Relaxed structures: Fm-3m Cu(100) on I41/a CaMoO4(001)

4 cells of Cu(100) on 1 of CaMoO4(001), with [01-1] along [100]; the film is strained by +3.2% and +3.2% in the plane and −4.8% along its normal. The learned potential PET-MAD placed the film on the substrate, for up to three pairs of terminations. DFT then relaxed up to 6 Å on each side of the interface, with the rest of the substrate held and the rest of the film rigid, and the same atoms of each slab alone.

The interface (Ca7Cu28Mo7O28), relaxed in r2SCAN+rVV10:
70
Lattice="5.2092 0 0 0 5.2092 0 0 0 44.8" pbc="T T F"
O 4.327 1.164 6.973
O 0.876 4.057 6.971
Mo 5.205 0.004 7.946
Ca 2.602 2.605 8
O 3.923 4.317 8.849
O 1.283 0.893 8.85
O 3.955 1.758 9.785
O 1.255 3.451 9.788
Ca 2.603 0 10.723
Mo 0 2.604 10.728
O 0.802 1.357 11.699
O 4.406 3.852 11.699
O 3.404 1.343 12.609
O 1.805 3.866 12.609
Ca 0 0 13.577
Mo 2.605 2.605 13.577
O 1.343 1.805 14.544
O 3.866 3.404 14.544
O 3.866 0.799 15.435
O 1.343 4.41 15.435
Mo 2.605 0 16.403
Ca 0 2.605 16.403
O 1.805 1.262 17.371
O 3.404 3.947 17.371
O 4.41 1.262 18.261
O 0.799 3.947 18.261
Mo 0 0 19.229
Ca 2.605 2.605 19.229
O 1.262 0.799 20.197
O 3.947 4.41 20.197
O 3.979 1.792 21.09
O 1.232 3.416 21.09
Ca 2.606 5.208 22.049
Mo 0.001 2.603 22.074
O 0.886 1.385 23.036
O 4.328 3.821 23.036
O 3.512 1.275 23.876
O 1.703 3.931 23.88
Mo 2.608 2.602 24.703
Ca 0.003 5.207 24.843
O 1.455 1.771 25.779
O 3.764 3.431 25.778
Cu 1.304 1.265 27.737
Cu 3.918 3.924 27.737
Cu 3.928 1.267 27.868
Cu 1.293 3.922 27.868
Cu 0.006 2.594 29.477
Cu 2.611 2.594 29.463
Cu 0.006 5.199 29.468
Cu 2.611 5.199 29.474
Cu 1.309 1.291 31.191
Cu 3.913 1.292 31.199
Cu 1.309 3.897 31.199
Cu 3.913 3.898 31.191
Cu 0.006 2.594 32.898
Cu 2.611 2.594 32.898
Cu 0.006 5.199 32.898
Cu 2.611 5.199 32.898
Cu 1.308 1.292 34.565
Cu 3.913 1.292 34.565
Cu 1.308 3.897 34.565
Cu 3.913 3.897 34.565
Cu 0.005 2.593 36.268
Cu 2.61 2.593 36.268
Cu 0.005 5.198 36.268
Cu 2.61 5.198 36.268
Cu 1.308 1.291 37.903
Cu 3.913 1.291 37.903
Cu 1.308 3.896 37.903
Cu 3.913 3.896 37.903

The strained slab of Fm-3m Cu(100) alone (Cu28), relaxed in r2SCAN+rVV10:
28
Lattice="5.2092 0 0 0 5.2092 0 0 0 23.04" pbc="T T F"
Cu 1.309 1.29 6.444
Cu 3.914 1.29 6.444
Cu 1.309 3.895 6.443
Cu 3.914 3.894 6.443
Cu 0.007 2.593 8.091
Cu 2.612 2.593 8.091
Cu 0.007 5.197 8.091
Cu 2.612 5.197 8.09
Cu 1.309 1.29 9.814
Cu 3.914 1.29 9.814
Cu 1.309 3.895 9.814
Cu 3.914 3.895 9.814
Cu 0.007 2.593 11.519
Cu 2.612 2.593 11.519
Cu 0.007 5.197 11.519
Cu 2.612 5.197 11.519
Cu 1.309 1.291 13.187
Cu 3.914 1.291 13.187
Cu 1.309 3.895 13.187
Cu 3.914 3.895 13.187
Cu 0.006 2.591 14.889
Cu 2.611 2.591 14.889
Cu 0.006 5.196 14.889
Cu 2.611 5.196 14.889
Cu 1.309 1.289 16.525
Cu 3.914 1.289 16.525
Cu 1.309 3.894 16.525
Cu 3.914 3.894 16.525
